Relaxed surfaces of SrCaZn (Pnma)

Miller indices refer to the conventional cell with roughly a = 8.1 Å, b = 5.1 Å, c = 10.2 Å. A slab's termination, or an adsorbate's site, needn't be the most stable one. Unless it was free, the lattice is the bulk crystal's, which may come from another functional.

A (100) slab (8 Ca, 8 Sr and 8 Zn atoms, net moment 1.2 μB), relaxed in r2SCAN with the first 10 atoms held:
24
Lattice="4.9073 0 0 0 9.9903 0 0 0 31.1651" pbc="T T F"
Sr 1.227 1.727 12.344
Ca 1.227 5.658 13.311
Zn 3.68 3.74 14.071
Zn 1.227 8.735 14.339
Ca 3.68 0.663 15.099
Sr 3.68 6.722 16.066
Sr 1.227 3.269 16.527
Ca 1.227 9.327 17.494
Zn 3.68 1.255 18.255
Zn 1.227 6.25 18.522
Sr 3.68 6.637 7.836
Sr 1.227 3.137 8.279
Ca 1.227 9.406 9.124
Zn 3.68 1.299 9.916
Zn 1.227 6.26 10.046
Ca 3.68 4.34 10.93
Sr 3.68 8.284 11.861
Ca 3.68 4.37 19.286
Sr 3.68 8.164 20.164
Sr 1.227 1.683 20.675
Ca 1.227 5.569 22.072
Zn 3.68 3.35 22.151
Zn 1.227 8.767 22.23
Ca 3.68 0.369 23.424
